Relaxed crystal structures

TlBi (Pm-3m), relaxed in r2SCAN+rVV10:
{"group": "Pm-3m", "cell": {"a": 3.915}, "sites": [["Tl", "1a", 0, 0, 0], ["Bi", "1b", 0.5, 0.5, 0.5]]}

Ba3IrBi (Cmcm), relaxed in r2SCAN+rVV10:
{"group": "Cmcm", "cell": {"a": 4.802, "b": 13.716, "c": 11.516}, "sites": [["Bi", "4c", 0, 0.2488, 0.25], ["Ir", "4a", 0, 0, 0], ["Ba", "4c", 0, 0.9376, 0.25], ["Ba", "8f", 0, 0.6388, 0.0466]]}

BaBi2 (Cmcm), relaxed in r2SCAN+rVV10:
{"group": "Cmcm", "cell": {"a": 5.077, "b": 18.795, "c": 4.617}, "sites": [["Ba", "4c", 0, 0.1047, 0.25], ["Bi", "4c", 0, 0.4451, 0.25], ["Bi", "4c", 0, 0.7426, 0.25]]}

Ba6IrPtBi (P312), relaxed in r2SCAN+rVV10:
{"group": "P312", "cell": {"a": 8.157, "c": 7.777}, "sites": [["Bi", "1a", 0, 0, 0], ["Pt", "1c", "1/3", "2/3", 0], ["Ir", "1e", "2/3", "1/3", 0], ["Ba", "6l", 0.3715, 0.0097, 0.2182]]}

Ba7Pt2Bi2 (Imm2), relaxed in r2SCAN+rVV10:
{"group": "Imm2", "cell": {"a": 17.571, "b": 4.744, "c": 10.583}, "sites": [["Ba", "4c", 0.119, 0, 0], ["Ba", "4c", 0.311, 0, 0.7911], ["Ba", "4c", 0.3568, 0, 0.167], ["Ba", "2a", 0, 0, 0.4083], ["Pt", "4c", 0.2518, 0, 0.4547], ["Bi", "2b", 0, 0.5, 0.1716], ["Bi", "2a", 0, 0, 0.733]]}

Ba6IrPtBi (P312), relaxed in r2SCAN+rVV10:
{"group": "P312", "cell": {"a": 7.981, "c": 7.537}, "sites": [["Bi", "1b", 0, 0, 0.5], ["Pt", "1c", "1/3", "2/3", 0], ["Ir", "1e", "2/3", "1/3", 0], ["Ba", "6l", 0.3683, 0.008, 0.2322]]}

Ba6Pt2TlBi (Amm2), relaxed in r2SCAN+rVV10:
{"group": "Amm2", "cell": {"a": 11.505, "b": 4.701, "c": 14.957}, "sites": [["Bi", "2a", 0, 0, 0.249], ["Tl", "2b", 0.5, 0, 0.7489], ["Pt", "4c", 0.2485, 0, -0.0029], ["Ba", "2a", 0, 0, 0.9228], ["Ba", "2b", 0.5, 0, 0.0681], ["Ba", "4c", 0.1927, 0, 0.6349], ["Ba", "4c", 0.3024, 0, 0.362]]}

Ra6Pt2TlBi (Amm2), relaxed in r2SCAN+rVV10:
{"group": "Amm2", "cell": {"a": 11.811, "b": 4.817, "c": 15.397}, "sites": [["Bi", "2a", 0, 0, 0.249], ["Tl", "2b", 0.5, 0, 0.7476], ["Pt", "4c", 0.2488, 0, 0.9969], ["Ra", "2a", 0, 0, 0.922], ["Ra", "2b", 0.5, 0, 0.0683], ["Ra", "4c", 0.1937, 0, 0.6341], ["Ra", "4c", 0.304, 0, 0.3627]]}

Ra6Pt2TlBi (Pmn21), relaxed in r2SCAN+rVV10:
{"group": "Pmn2_1", "cell": {"a": 12.094, "b": 8.96, "c": 8.259}, "sites": [["Bi", "2a", 0, 0.8361, 0.985], ["Tl", "2a", 0, 0.3383, 0.5481], ["Pt", "4b", 0.2505, 0.747, 0.5142], ["Ra", "2a", 0, 0.221, 0.1259], ["Ra", "2a", 0, 0.7283, 0.4092], ["Ra", "4b", 0.1956, 0.0573, 0.7012], ["Ra", "4b", 0.1941, 0.5607, 0.8293]]}

Ra6Pt2TlBi (Pmc21), relaxed in r2SCAN+rVV10:
{"group": "Pmc2_1", "cell": {"a": 12.118, "b": 8.273, "c": 8.952}, "sites": [["Bi", "2a", 0, 0.7191, 0.087], ["Tl", "2b", 0.5, 0.7806, 0.9108], ["Pt", "4c", 0.2503, 0.2465, 0.0071], ["Ra", "2a", 0, 0.8562, 0.4751], ["Ra", "2b", 0.5, 0.6396, 0.5295], ["Ra", "4c", 0.1972, 0.4389, 0.3139], ["Ra", "4c", 0.3073, 0.0686, 0.6942]]}

Ra6Pt2TlBi (Pmn21), relaxed in r2SCAN+rVV10:
{"group": "Pmn2_1", "cell": {"a": 4.988, "b": 9.895, "c": 17.215}, "sites": [["Bi", "2a", 0, 0.151, 0.671], ["Tl", "2a", 0, 0.655, 0.8284], ["Pt", "2a", 0, 0.9019, 0.4438], ["Pt", "2a", 0, 0.4174, 0.055], ["Ra", "2a", 0, 0.9204, 0.0129], ["Ra", "2a", 0, 0.4079, 0.4881], ["Ra", "2a", 0, 0.0562, 0.2874], ["Ra", "2a", 0, 0.5718, 0.2107], ["Ra", "2a", 0, 0.7664, 0.6114], ["Ra", "2a", 0, 0.2746, 0.8878]]}

Ra6Pt2TlBi (P-6), relaxed in r2SCAN+rVV10:
{"group": "P-6", "cell": {"a": 9.055, "c": 5.738}, "sites": [["Ra", "3j", 0.3549, 0.0872, 0], ["Ra", "3k", 0.0888, 0.727, 0.5], ["Pt", "2g", 0, 0, 0.2546], ["Tl", "1c", "1/3", "2/3", 0], ["Bi", "1f", "2/3", "1/3", 0.5]]}
